Relaxed point defects in Co24Ni5 (I-43m)

Each is one defect in a periodic cell, named by the atoms that it adds and removes. Nearby atoms may have rearranged, and its site needn't be the most stable one. Unless it was free, the lattice is the bulk crystal's, which may come from another functional.

One interstitial H atom (Co48HNi10, net moment 91.5 μB), relaxed in r2SCAN with the lattice free:
59
Lattice="8.5715 0.0136 0 0 0 8.5678 -8.5851 -8.5851 8.5678" pbc="T T T"
Co 6.149 -0.754 0.775
Co 3.958 -1.196 1.214
Ni 1.527 -1.513 1.518
Co 7.788 -0.754 2.395
Ni 5.814 -2.728 2.755
Co -0.333 -3.06 3.062
Co 5.495 -0.302 3.062
Co 1.863 -3.482 3.496
Co 3.496 -1.849 3.496
Co 1.225 -1.211 3.947
Ni 4.278 -4.264 4.282
Co 7.299 -1.242 4.585
Co 1.87 -5.028 5.067
Co -1.886 -3.513 5.067
Co 5.042 -1.856 5.067
Co -0.326 -5.482 5.496
Co 0.31 -3.059 5.496
Co 3.073 -0.296 5.496
Ni -2.756 -5.815 5.817
Ni 2.74 -2.726 5.817
Co 0.788 -0.774 6.164
Co 3.498 -5.044 6.7
Co 5.058 -3.484 6.7
Ni 1.52 -7.021 7.037
Ni 7.035 -1.506 7.037
Co -4.624 -7.347 7.352
Co 1.208 -4.594 7.352
Co -1.224 -3.947 7.352
Co 4.608 -1.194 7.352
Co -2.431 -7.78 7.782
Co -0.791 -6.14 7.782
Co 0.775 -2.401 7.782
Co 2.415 -0.761 7.782
Co -3.078 -5.493 8.244
Co 3.062 -3.048 8.244
Ni -0.015 -8.556 8.56
Co 3.057 -5.484 8.892
Co 5.498 -3.043 8.892
Co -6.165 -7.787 9.343
Co 0.768 -6.135 9.343
Co -0.785 -2.406 9.343
Co -3.974 -7.345 9.782
Co -1.226 -4.597 9.782
Co 1.21 -3.944 9.782
Ni -1.543 -7.028 10.086
Co -3.514 -5.057 10.436
Co 3.498 -3.484 10.436
Co 0.768 -7.774 10.963
Ni 2.742 -5.8 11.323
Co -5.511 -8.239 11.63
Co 0.316 -5.481 11.63
Co -3.512 -6.692 12.064
Co -1.879 -5.059 12.064
Co -1.241 -7.33 12.515
Co 1.256 -7.285 13.153
H -0.015 -8.556 13.307
Co -5.058 -6.685 13.635
Co -3.089 -8.245 14.064
Co -0.804 -7.767 14.732
